Relaxed structures from a DFT study of Zn at the Σ5 (001) twist grain boundary in fcc Cu

They can include metastable forms and reference structures, such as a clean host or a free molecule. Learned potentials proposed many of the starting structures, and made any amorphous part.

A slab (Cu149Zn), relaxed in r2SCAN with the first 20 atoms held:
150
Lattice="5.6536 5.6536 0 -5.6536 5.6536 0 0 0 38.16" pbc="T T F"
Cu 0.785 1.468 17.111
Cu -1.386 2.646 17.111
Cu 1.963 3.638 17.111
Cu -0.207 4.817 17.111
Cu 0.785 7.121 17.111
Cu -1.386 8.3 17.111
Cu 1.963 9.292 17.111
Cu -0.207 10.47 17.111
Cu -2.538 5.969 17.332
Cu 3.116 5.969 17.332
Cu 0.289 3.142 19.046
Cu 0.289 8.796 19.046
Cu -3.035 4.294 19.266
Cu 2.619 4.294 19.266
Cu -0.863 5.473 19.266
Cu 4.791 5.473 19.266
Cu -4.213 6.466 19.266
Cu 1.441 6.465 19.266
Cu -2.042 7.644 19.266
Cu 3.612 7.644 19.266
Zn -0.279 4.836 6.397
Cu 0.847 1.443 6.49
Cu -1.42 2.563 6.49
Cu -3.671 3.715 6.49
Cu 1.994 3.695 6.489
Cu -2.55 5.979 6.49
Cu 3.115 5.959 6.49
Cu 0.864 7.109 6.491
Cu -1.402 8.23 6.49
Cu -0.278 10.491 6.49
Cu -0.847 0.877 8.225
Cu 0.286 3.135 8.222
Cu -1.979 4.273 8.223
Cu 3.684 4.268 8.224
Cu -4.24 5.406 8.225
Cu 1.424 5.4 8.223
Cu -0.842 6.539 8.223
Cu -3.105 7.665 8.225
Cu 2.548 7.664 8.226
Cu 0.291 8.798 8.224
Cu 0.851 1.445 10.018
Cu -1.409 2.577 10.012
Cu -3.673 3.706 10.018
Cu 1.983 3.705 10.012
Cu -0.277 4.836 10.006
Cu -2.539 5.969 10.01
Cu 3.116 5.967 10.016
Cu 0.853 7.099 10.012
Cu -1.407 8.232 10.018
Cu -0.277 10.49 10.017
Cu -0.843 0.883 11.798
Cu 0.287 3.143 11.807
Cu -1.971 4.273 11.797
Cu 3.68 4.273 11.799
Cu -4.234 5.401 11.799
Cu 1.417 5.401 11.796
Cu -0.843 6.534 11.796
Cu -3.106 7.664 11.796
Cu 2.548 7.664 11.796
Cu 0.287 8.794 11.809
Cu 0.854 1.439 13.584
Cu -1.416 2.576 13.583
Cu -3.661 3.706 13.583
Cu 1.992 3.707 13.583
Cu -0.278 4.846 13.585
Cu -2.539 5.968 13.574
Cu 3.114 5.969 13.573
Cu 0.854 7.091 13.583
Cu -1.417 8.229 13.583
Cu -0.278 10.499 13.581
Cu 0.288 3.142 15.318
Cu 0.288 8.796 15.318
Cu -0.868 0.87 15.381
Cu -1.983 4.298 15.382
Cu 3.671 4.297 15.38
Cu -4.211 5.413 15.38
Cu 1.445 5.413 15.381
Cu -0.867 6.525 15.382
Cu -3.094 7.639 15.382
Cu 2.559 7.64 15.382
Cu -0.267 1.47 21
Cu 1.96 2.586 21.001
Cu -1.383 3.697 21.001
Cu -4.81 4.813 21
Cu 0.844 4.813 21
Cu -0.267 7.124 21
Cu 1.96 8.24 21.001
Cu -1.383 9.351 21
Cu -2.538 5.968 21.064
Cu 3.115 5.969 21.064
Cu -1.972 2.019 22.802
Cu 0.288 3.142 22.812
Cu -3.105 4.265 22.802
Cu 2.549 4.265 22.802
Cu -0.834 5.402 22.802
Cu 4.82 5.403 22.802
Cu -4.243 6.534 22.802
Cu 1.411 6.535 22.802
Cu -1.972 7.673 22.802
Cu 0.288 8.796 22.812
Cu -0.279 1.446 24.593
Cu 1.984 2.575 24.592
Cu -1.408 3.708 24.593
Cu -4.799 4.838 24.593
Cu 0.855 4.838 24.592
Cu -2.539 5.968 24.582
Cu 3.115 5.969 24.582
Cu -0.279 7.099 24.592
Cu 1.984 8.229 24.592
Cu -1.408 9.362 24.592
Cu -1.975 2.01 26.378
Cu 0.288 3.142 26.379
Cu -3.103 4.273 26.378
Cu 2.551 4.274 26.377
Cu -0.843 5.405 26.378
Cu 4.81 5.404 26.378
Cu -4.234 6.533 26.378
Cu 1.42 6.533 26.378
Cu -1.974 7.664 26.378
Cu 0.288 8.795 26.38
Cu -0.277 1.445 28.169
Cu 1.985 2.576 28.169
Cu -1.408 3.707 28.17
Cu -4.8 4.838 28.169
Cu 0.854 4.838 28.169
Cu -2.539 5.968 28.171
Cu 3.115 5.968 28.171
Cu -0.278 7.099 28.169
Cu 1.984 8.23 28.169
Cu -1.408 9.361 28.169
Cu -1.973 2.011 29.968
Cu 0.288 3.142 29.967
Cu -3.105 4.272 29.968
Cu 2.549 4.272 29.967
Cu -0.842 5.403 29.968
Cu 4.811 5.403 29.968
Cu -4.235 6.535 29.968
Cu 1.419 6.534 29.967
Cu -1.972 7.665 29.968
Cu 0.288 8.795 29.967
Cu -0.277 1.446 31.701
Cu 1.985 2.577 31.701
Cu -1.408 3.707 31.701
Cu -4.8 4.838 31.701
Cu 0.853 4.837 31.701
Cu -2.539 5.969 31.701
Cu 3.115 5.968 31.7
Cu -0.277 7.099 31.701
Cu 1.984 8.23 31.701
Cu -1.407 9.36 31.701

A slab (Cu149Zn), relaxed in r2SCAN with the first 20 atoms held:
150
Lattice="5.6536 5.6536 0 -5.6536 5.6536 0 0 0 38.16" pbc="T T F"
Cu 0.785 1.468 17.111
Cu -1.386 2.646 17.111
Cu 1.963 3.638 17.111
Cu -0.207 4.817 17.111
Cu 0.785 7.121 17.111
Cu -1.386 8.3 17.111
Cu 1.963 9.292 17.111
Cu -0.207 10.47 17.111
Cu -2.538 5.969 17.332
Cu 3.116 5.969 17.332
Cu 0.289 3.142 19.046
Cu 0.289 8.796 19.046
Cu -3.035 4.294 19.266
Cu 2.619 4.294 19.266
Cu -0.863 5.473 19.266
Cu 4.791 5.473 19.266
Cu -4.213 6.466 19.266
Cu 1.441 6.465 19.266
Cu -2.042 7.644 19.266
Cu 3.612 7.644 19.266
Cu 0.854 1.446 6.486
Cu -1.408 2.577 6.486
Cu -3.669 3.708 6.486
Cu 1.985 3.708 6.486
Cu -0.277 4.839 6.487
Cu -2.538 5.969 6.486
Cu 3.115 5.969 6.486
Cu 0.854 7.1 6.487
Cu -1.408 8.23 6.487
Cu -0.277 10.492 6.486
Cu -0.842 0.881 8.218
Cu 0.289 3.143 8.218
Cu -1.973 4.273 8.218
Cu 3.681 4.273 8.218
Cu -4.235 5.404 8.219
Cu 1.419 5.404 8.219
Cu -0.842 6.535 8.219
Cu -3.104 7.666 8.218
Cu 2.55 7.666 8.218
Cu 0.288 8.796 8.218
Cu 0.853 1.448 10.012
Cu -1.407 2.578 10.012
Cu -3.67 3.707 10.012
Cu 1.984 3.707 10.013
Cu -0.276 4.838 10.012
Cu -2.538 5.97 10.01
Cu 3.115 5.969 10.01
Cu 0.853 7.101 10.012
Cu -1.407 8.232 10.012
Cu -0.276 10.492 10.012
Cu -0.842 0.883 11.796
Cu 0.288 3.143 11.806
Cu -1.972 4.274 11.796
Cu 3.682 4.274 11.796
Cu -4.235 5.403 11.796
Cu 1.419 5.402 11.796
Cu -0.842 6.536 11.796
Cu -3.105 7.665 11.796
Cu 2.548 7.665 11.796
Cu 0.288 8.796 11.806
Cu 0.854 1.438 13.582
Cu -1.416 2.576 13.582
Cu -3.661 3.708 13.582
Cu 1.993 3.708 13.582
Cu -0.278 4.847 13.582
Cu -2.538 5.969 13.572
Cu 3.115 5.969 13.572
Cu 0.854 7.092 13.582
Cu -1.416 8.231 13.582
Cu -0.277 10.5 13.582
Cu 0.288 3.142 15.316
Cu 0.288 8.796 15.317
Cu -0.868 0.871 15.381
Cu -1.983 4.298 15.381
Cu 3.671 4.298 15.38
Cu -4.209 5.414 15.381
Cu 1.444 5.413 15.38
Cu -0.867 6.525 15.38
Cu -3.094 7.64 15.38
Cu 2.559 7.64 15.381
Cu -0.267 1.471 21.001
Cu 1.961 2.586 21.001
Cu -1.383 3.698 21.002
Cu -4.808 4.814 21.001
Cu 0.844 4.813 21
Cu -0.266 7.125 21
Cu 1.96 8.24 21.002
Cu -1.382 9.352 21.001
Cu -2.538 5.969 21.065
Cu 3.116 5.969 21.064
Cu -1.972 2.02 22.804
Cu 0.289 3.142 22.813
Cu -3.103 4.266 22.805
Cu 2.55 4.265 22.803
Cu -0.833 5.403 22.804
Cu 4.82 5.404 22.803
Cu -4.242 6.536 22.804
Cu 1.411 6.535 22.803
Cu -1.971 7.673 22.803
Cu 0.29 8.796 22.814
Cu -0.278 1.446 24.595
Cu 1.985 2.576 24.594
Cu -1.406 3.71 24.596
Cu -4.797 4.838 24.596
Cu 0.856 4.839 24.594
Cu -2.537 5.97 24.585
Cu 3.116 5.969 24.584
Cu -0.277 7.1 24.594
Cu 1.986 8.229 24.596
Cu -1.407 9.363 24.594
Cu -1.972 2.009 26.382
Cu 0.291 3.143 26.38
Cu -3.101 4.274 26.382
Cu 2.552 4.274 26.381
Cu -0.842 5.407 26.382
Cu 4.81 5.403 26.379
Cu -4.234 6.535 26.381
Cu 1.422 6.531 26.38
Cu -1.974 7.667 26.379
Cu 0.289 8.794 26.383
Cu -0.276 1.445 28.175
Cu 1.983 2.58 28.176
Cu -1.397 3.706 28.171
Cu -4.809 4.84 28.171
Cu 0.857 4.841 28.176
Cu -2.536 5.98 28.173
Cu 3.119 5.965 28.177
Cu -0.276 7.1 28.175
Cu 1.984 8.22 28.171
Cu -1.41 9.358 28.176
Cu -1.961 1.998 29.982
Cu 0.288 3.149 29.98
Zn -3.103 4.272 29.977
Cu 2.55 4.272 29.979
Cu -0.828 5.413 29.981
Cu 4.814 5.396 29.98
Cu -4.244 6.547 29.982
Cu 1.427 6.535 29.979
Cu -1.979 7.664 29.98
Cu 0.277 8.785 29.981
Cu -0.276 1.446 31.72
Cu 1.978 2.583 31.719
Cu -1.394 3.71 31.73
Cu -4.811 4.835 31.73
Cu 0.86 4.845 31.719
Cu -2.54 5.981 31.73
Cu 3.124 5.961 31.718
Cu -0.276 7.099 31.719
Cu 1.988 8.217 31.73
Cu -1.413 9.353 31.719

A slab (Cu150Zn), relaxed in r2SCAN with the first 20 atoms held:
151
Lattice="5.6536 5.6536 0 -5.6536 5.6536 0 0 0 38.16" pbc="T T F"
Cu 0.785 1.468 17.111
Cu -1.386 2.646 17.111
Cu 1.963 3.638 17.111
Cu -0.207 4.817 17.111
Cu 0.785 7.121 17.111
Cu -1.386 8.3 17.111
Cu 1.963 9.292 17.111
Cu -0.207 10.47 17.111
Cu -2.538 5.969 17.332
Cu 3.116 5.969 17.332
Cu 0.289 3.142 19.046
Cu 0.289 8.796 19.046
Cu -3.035 4.294 19.266
Cu 2.619 4.294 19.266
Cu -0.863 5.473 19.266
Cu 4.791 5.473 19.266
Cu -4.213 6.466 19.266
Cu 1.441 6.465 19.266
Cu -2.042 7.644 19.266
Cu 3.612 7.644 19.266
Cu 0.855 1.446 6.489
Cu -1.407 2.577 6.489
Cu -3.668 3.708 6.489
Cu 1.985 3.708 6.488
Cu -0.277 4.839 6.489
Cu -2.538 5.969 6.489
Cu 3.116 5.97 6.489
Cu 0.855 7.1 6.489
Cu -1.408 8.23 6.489
Cu -0.277 10.492 6.489
Cu -0.842 0.881 8.22
Cu 0.289 3.142 8.22
Cu -1.972 4.273 8.22
Cu 3.681 4.272 8.22
Cu -4.234 5.404 8.22
Cu 1.419 5.403 8.22
Cu -0.841 6.535 8.22
Cu -3.104 7.666 8.22
Cu 2.55 7.666 8.22
Cu 0.289 8.796 8.22
Cu 0.853 1.447 10.014
Cu -1.407 2.578 10.014
Cu -3.669 3.707 10.014
Cu 1.984 3.707 10.014
Cu -0.275 4.837 10.014
Cu -2.538 5.969 10.012
Cu 3.116 5.969 10.012
Cu 0.853 7.101 10.013
Cu -1.407 8.231 10.014
Cu -0.276 10.491 10.014
Cu -0.842 0.882 11.797
Cu 0.289 3.143 11.807
Cu -1.971 4.273 11.797
Cu 3.682 4.273 11.797
Cu -4.234 5.402 11.797
Cu 1.419 5.402 11.797
Cu -0.842 6.535 11.796
Cu -3.105 7.665 11.797
Cu 2.549 7.665 11.797
Cu 0.289 8.796 11.807
Cu 0.854 1.438 13.583
Cu -1.415 2.577 13.583
Cu -3.66 3.708 13.583
Cu 1.993 3.708 13.583
Cu -0.277 4.846 13.584
Cu -2.538 5.969 13.573
Cu 3.115 5.969 13.572
Cu 0.854 7.091 13.583
Cu -1.415 8.23 13.582
Cu -0.277 10.5 13.582
Cu 0.289 3.142 15.318
Cu 0.289 8.796 15.317
Cu -0.867 0.871 15.38
Cu -1.983 4.298 15.382
Cu 3.672 4.298 15.38
Cu -4.209 5.413 15.381
Cu 1.445 5.413 15.381
Cu -0.867 6.525 15.382
Cu -3.094 7.64 15.38
Cu 2.56 7.64 15.38
Cu -0.267 1.472 21.001
Cu 1.96 2.587 21
Cu -1.383 3.7 21.003
Cu -4.809 4.815 21.002
Cu 0.843 4.815 21.002
Cu -0.267 7.125 21.002
Cu 1.96 8.241 20.999
Cu -1.383 9.352 21.002
Cu -2.537 5.97 21.065
Cu 3.115 5.97 21.065
Cu -1.972 2.021 22.804
Cu 0.29 3.143 22.813
Cu -3.106 4.266 22.803
Cu 2.55 4.266 22.804
Cu -0.834 5.404 22.809
Cu 4.82 5.405 22.802
Cu -4.242 6.537 22.804
Cu 1.412 6.538 22.803
Cu -1.973 7.676 22.804
Cu 0.289 8.798 22.814
Cu -0.278 1.446 24.596
Cu 1.985 2.578 24.597
Cu -1.407 3.709 24.593
Cu -4.8 4.841 24.596
Cu 0.858 4.841 24.593
Cu -2.54 5.97 24.583
Cu 3.117 5.971 24.585
Cu -0.279 7.104 24.593
Cu 1.985 8.231 24.596
Cu -1.407 9.367 24.596
Cu -1.975 2.013 26.382
Cu 0.289 3.148 26.377
Cu -3.099 4.277 26.375
Cu 2.551 4.275 26.382
Cu -0.843 5.407 26.378
Cu 4.811 5.407 26.388
Cu -4.233 6.537 26.382
Cu 1.417 6.535 26.375
Cu -1.974 7.663 26.376
Cu 0.29 8.798 26.384
Cu -0.277 1.456 28.167
Cu 1.985 2.579 28.171
Cu -1.41 3.712 28.172
Cu -4.791 4.841 28.167
Cu 0.852 4.84 28.172
Cu -2.536 5.973 28.174
Cu 3.108 5.972 28.169
Cu -0.275 7.1 28.172
Cu 1.985 8.233 28.171
Cu -1.407 9.357 28.167
Cu 4.812 5.406 29.934
Cu -1.973 2.009 29.972
Cu 0.286 3.143 29.97
Cu -3.106 4.278 29.971
Cu 2.555 4.275 29.972
Cu -0.842 5.406 29.971
Cu -4.24 6.538 29.972
Cu 1.422 6.535 29.971
Cu -1.969 7.671 29.971
Cu 0.289 8.805 29.971
Cu -0.27 1.484 31.735
Cu 1.985 2.58 31.712
Cu -1.417 3.716 31.709
Cu -4.763 4.835 31.737
Cu 0.847 4.832 31.709
Cu -2.531 5.981 31.709
Cu 3.079 5.978 31.737
Cu -0.267 7.096 31.709
Cu 1.985 8.234 31.712
Cu -1.414 9.328 31.736
Zn 4.812 5.406 33.361
